Relaxed structures from a DFT study of the bcc W(110) / C11b MoSi2(110) junction

They can include metastable forms and reference structures, such as a clean host or a free molecule. Learned potentials proposed many of the starting structures, and made any amorphous part.

The stack (20 Mo, 40 Si and 50 W atoms), relaxed in r2SCAN under constraints:
110
Lattice="4.4995 0 0 -0.0213 15.759 0 0 0 34" pbc="T T F"
W 2.25 0 6.5
W -0.002 1.576 6.5
W 2.245 3.152 6.5
W -0.006 4.728 6.5
W 2.241 6.304 6.5
W -0.011 7.88 6.5
W 2.237 9.455 6.5
W -0.015 11.031 6.5
W 2.233 12.607 6.5
W -0.019 14.183 6.5
W 0 0 8.742
W 2.248 1.576 8.742
W -0.004 3.152 8.742
W 2.243 4.728 8.742
W -0.009 6.304 8.742
W 2.239 7.88 8.742
W -0.013 9.455 8.742
W 2.235 11.031 8.742
W -0.017 12.607 8.742
W 2.231 14.183 8.742
W 0.006 1.575 10.982
W 2.247 3.155 10.984
W 4.488 4.732 10.99
W 2.232 6.303 10.986
W 4.479 7.877 10.991
W 2.231 9.454 10.986
W 4.482 11.032 10.986
W 2.238 12.609 10.99
W -0.01 14.181 10.983
W 2.238 15.755 10.987
W 2.259 1.577 13.197
W 0.005 3.149 13.204
W 2.235 4.731 13.228
W 4.467 6.307 13.244
W 2.221 7.873 13.227
W 4.479 9.457 13.205
W 2.224 11.031 13.207
W -0.011 12.613 13.232
W 2.253 14.178 13.239
W -0.003 15.752 13.214
W 0.025 1.549 15.377
W 2.255 3.159 15.398
W 2.215 9.454 15.388
W 4.476 11.035 15.401
W 2.302 0.017 15.487
W 4.463 4.705 15.526
W 2.209 6.308 15.488
W 4.432 7.915 15.53
W 0.007 14.182 15.484
W 2.26 12.579 15.558
Si 3.305 1.12 17.724
Si 1.227 7.627 17.744
Si 3.388 9.016 17.73
Si 0.987 15.592 17.728
Mo 1.087 2.459 17.811
Si 3.372 3.784 17.771
Si 1.198 5.056 17.766
Mo 1.119 10.315 17.813
Si 3.35 11.621 17.754
Si 0.995 13.018 17.762
Mo 3.443 6.341 17.899
Mo 3.258 14.296 17.895
Si 4.482 1.792 20.043
Si 2.224 3.091 20.049
Mo 2.242 8.357 20.043
Si -0.009 9.672 20.029
Si 2.22 10.969 20.032
Mo 4.464 12.284 20.042
Mo 2.218 0.485 20.06
Mo -0.006 4.401 20.072
Si 2.256 5.729 20.063
Si 0.01 7.031 20.057
Si 2.193 13.615 20.056
Si 4.441 14.918 20.051
Si 3.346 1.124 22.304
Mo 1.107 2.442 22.332
Si 3.369 3.759 22.308
Si 1.103 5.059 22.315
Mo 3.364 6.386 22.327
Si 1.123 7.703 22.308
Si 3.348 9.001 22.306
Mo 1.101 10.322 22.318
Si 3.354 11.642 22.307
Si 1.079 12.942 22.309
Mo 3.336 14.258 22.323
Si 1.094 15.586 22.309
Mo 2.238 0.473 24.577
Si -0.001 1.795 24.577
Si 2.222 3.09 24.577
Mo 4.482 4.412 24.577
Si 2.243 5.735 24.577
Si 4.466 7.03 24.577
Mo 2.227 8.352 24.577
Si -0.012 9.674 24.577
Si 2.211 10.97 24.577
Mo 4.472 12.292 24.577
Si 2.233 13.614 24.577
Si 4.455 14.909 24.577
Si 3.349 1.12 26.841
Mo 1.11 2.443 26.841
Si 3.371 3.765 26.841
Si 1.094 5.06 26.841
Mo 3.355 6.382 26.841
Si 1.116 7.704 26.841
Si 3.338 9 26.841
Mo 1.1 10.322 26.841
Si 3.36 11.644 26.841
Si 1.083 12.94 26.841
Mo 3.344 14.262 26.841
Si 1.105 15.584 26.841

The stack (20 Mo, 40 Si and 50 W atoms), relaxed in r2SCAN under constraints:
110
Lattice="4.4995 0 0 -0.0213 15.759 0 0 0 34" pbc="T T F"
W 2.25 0 6.5
W -0.002 1.576 6.5
W 2.245 3.152 6.5
W -0.006 4.728 6.5
W 2.241 6.304 6.5
W -0.011 7.88 6.5
W 2.237 9.455 6.5
W -0.015 11.031 6.5
W 2.233 12.607 6.5
W -0.019 14.183 6.5
W 0 0 8.742
W 2.248 1.576 8.742
W -0.004 3.152 8.742
W 2.243 4.728 8.742
W -0.009 6.304 8.742
W 2.239 7.88 8.742
W -0.013 9.455 8.742
W 2.235 11.031 8.742
W -0.017 12.607 8.742
W 2.231 14.183 8.742
W 2.231 0.002 10.986
W 4.486 1.579 10.986
W 2.245 3.152 10.991
W 0.005 4.725 10.986
W 2.26 6.302 10.986
W 0.01 7.88 10.985
W 2.25 9.458 10.987
W -0.015 11.031 10.99
W 2.22 12.604 10.987
W 4.46 14.182 10.985
W 4.464 0.006 13.204
W 2.219 1.58 13.226
W -0.005 3.151 13.243
W 2.272 4.723 13.224
W 0.027 6.298 13.204
W 2.278 7.884 13.205
W 0.019 9.453 13.229
W 2.235 11.031 13.237
W 4.451 12.609 13.227
W 2.191 14.178 13.204
W 2.32 6.317 15.408
W 0.077 7.852 15.422
W 4.394 14.209 15.417
W 2.148 15.745 15.411
W 4.463 1.572 15.46
W 0.027 4.73 15.457
W 2.289 9.445 15.463
W -0.014 11.032 15.546
W 2.182 12.616 15.46
W 2.245 3.152 15.58
Si 1.002 6.444 17.674
Si 3.225 7.776 17.678
Si 1.243 14.307 17.676
Si 3.471 15.635 17.674
Si 3.436 2.466 17.787
Si 1.059 3.852 17.787
Si 3.304 10.408 17.798
Si 1.163 11.672 17.798
Mo 1.211 1.178 17.864
Mo 3.282 5.142 17.861
Mo 1.024 9.113 17.857
Mo 3.445 12.968 17.854
Si 0.032 0.535 20.03
Si 4.461 5.786 20.029
Mo 2.211 7.104 20.045
Si 4.46 8.414 20.04
Si 0.01 13.666 20.04
Mo 2.26 14.975 20.046
Si 2.267 1.837 20.053
Mo -0.003 3.161 20.053
Si 2.226 4.484 20.052
Si 2.21 9.715 20.055
Mo -0.015 11.04 20.073
Si 2.261 12.365 20.054
Mo 1.131 1.191 22.32
Si 3.384 2.508 22.31
Si 1.108 3.812 22.31
Mo 3.362 5.129 22.32
Si 1.115 6.454 22.3
Si 3.342 7.749 22.297
Mo 1.103 9.068 22.327
Si 3.366 10.389 22.309
Si 1.105 11.691 22.309
Mo 3.368 13.011 22.327
Si 1.129 14.33 22.297
Si 3.356 15.626 22.3
Si 0.013 0.543 24.574
Si 2.235 1.838 24.574
Mo -0.003 3.16 24.574
Si 2.257 4.482 24.574
Si 4.48 5.778 24.574
Mo 2.241 7.1 24.574
Si 0.002 8.422 24.574
Si 2.225 9.717 24.574
Mo -0.014 11.04 24.574
Si 2.247 12.362 24.574
Si 4.469 13.657 24.574
Mo 2.23 14.979 24.574
Mo 1.124 1.19 26.838
Si 3.385 2.513 26.838
Si 1.108 3.808 26.838
Mo 3.368 5.13 26.838
Si 1.13 6.452 26.838
Si 3.352 7.748 26.838
Mo 1.113 9.07 26.838
Si 3.374 10.392 26.838
Si 1.097 11.687 26.838
Mo 3.358 13.01 26.838
Si 1.119 14.332 26.838
Si 3.342 15.627 26.838

One of the parted halves (50 W atoms), relaxed in r2SCAN with the first 20 atoms held:
50
Lattice="4.4995 0 0 -0.0213 15.759 0 0 0 34" pbc="T T F"
W 2.25 0 6.5
W -0.002 1.576 6.5
W 2.245 3.152 6.5
W -0.006 4.728 6.5
W 2.241 6.304 6.5
W -0.011 7.88 6.5
W 2.237 9.455 6.5
W -0.015 11.031 6.5
W 2.233 12.607 6.5
W -0.019 14.183 6.5
W 0 0 8.742
W 2.248 1.576 8.742
W -0.004 3.152 8.742
W 2.243 4.728 8.742
W -0.009 6.304 8.742
W 2.239 7.88 8.742
W -0.013 9.455 8.742
W 2.235 11.031 8.742
W -0.017 12.607 8.742
W 2.231 14.183 8.742
W 2.25 0 10.986
W -0.002 1.576 10.986
W 2.246 3.151 10.986
W -0.006 4.728 10.986
W 2.242 6.303 10.986
W -0.01 7.879 10.986
W 2.237 9.455 10.986
W -0.014 11.031 10.986
W 2.233 12.607 10.986
W -0.019 14.183 10.986
W 0.001 0 13.232
W 2.248 1.576 13.233
W -0.004 3.152 13.233
W 2.244 4.728 13.233
W -0.008 6.303 13.233
W 2.24 7.879 13.233
W -0.012 9.455 13.233
W 2.236 11.031 13.233
W -0.016 12.607 13.233
W 2.232 14.183 13.233
W 2.251 0 15.399
W -0.001 1.575 15.399
W 2.246 3.15 15.399
W -0.006 4.726 15.399
W 2.242 6.303 15.398
W -0.009 7.88 15.398
W 2.238 9.456 15.399
W -0.013 11.032 15.399
W 2.234 12.608 15.399
W -0.018 14.184 15.399

One of the parted halves (20 Mo and 40 Si atoms), relaxed in r2SCAN with the first 24 atoms held:
60
Lattice="4.4995 0 0 -0.0213 15.759 0 0 0 34" pbc="T T F"
Si 0.013 0.543 24.574
Si 2.235 1.838 24.574
Mo -0.003 3.16 24.574
Si 2.257 4.482 24.574
Si 4.48 5.778 24.574
Mo 2.241 7.1 24.574
Si 0.002 8.422 24.574
Si 2.225 9.717 24.574
Mo -0.014 11.04 24.574
Si 2.247 12.362 24.574
Si 4.469 13.657 24.574
Mo 2.23 14.979 24.574
Mo 1.124 1.19 26.838
Si 3.385 2.513 26.838
Si 1.108 3.808 26.838
Mo 3.368 5.13 26.838
Si 1.13 6.452 26.838
Si 3.352 7.748 26.838
Mo 1.113 9.07 26.838
Si 3.374 10.392 26.838
Si 1.097 11.687 26.838
Mo 3.358 13.01 26.838
Si 1.119 14.332 26.838
Si 3.342 15.627 26.838
Si 3.394 2.526 17.794
Si 1.094 3.795 17.793
Si 1.14 6.465 17.793
Si 3.339 7.735 17.793
Si 3.386 10.405 17.792
Si 1.084 11.673 17.793
Si 1.131 14.346 17.79
Si 3.326 15.612 17.79
Mo 1.12 1.192 17.88
Mo 3.366 5.13 17.88
Mo 1.112 9.07 17.88
Mo 3.357 13.008 17.88
Si 0.014 0.545 20.027
Si 2.23 1.836 20.028
Si 2.259 4.485 20.029
Si 4.475 5.776 20.028
Si 0.004 8.425 20.028
Si 2.22 9.716 20.028
Si 2.248 12.364 20.028
Si 4.464 13.656 20.027
Mo 4.494 3.161 20.074
Mo 2.24 7.1 20.074
Mo 4.484 11.04 20.074
Mo 2.229 14.98 20.073
Mo 1.123 1.191 22.322
Si 3.378 2.509 22.308
Si 1.113 3.812 22.308
Mo 3.368 5.131 22.323
Si 1.123 6.449 22.308
Si 3.358 7.752 22.308
Mo 1.113 9.07 22.323
Si 3.367 10.388 22.308
Si 1.103 11.692 22.308
Mo 3.357 13.01 22.322
Si 1.112 14.328 22.308
Si 3.347 15.631 22.308
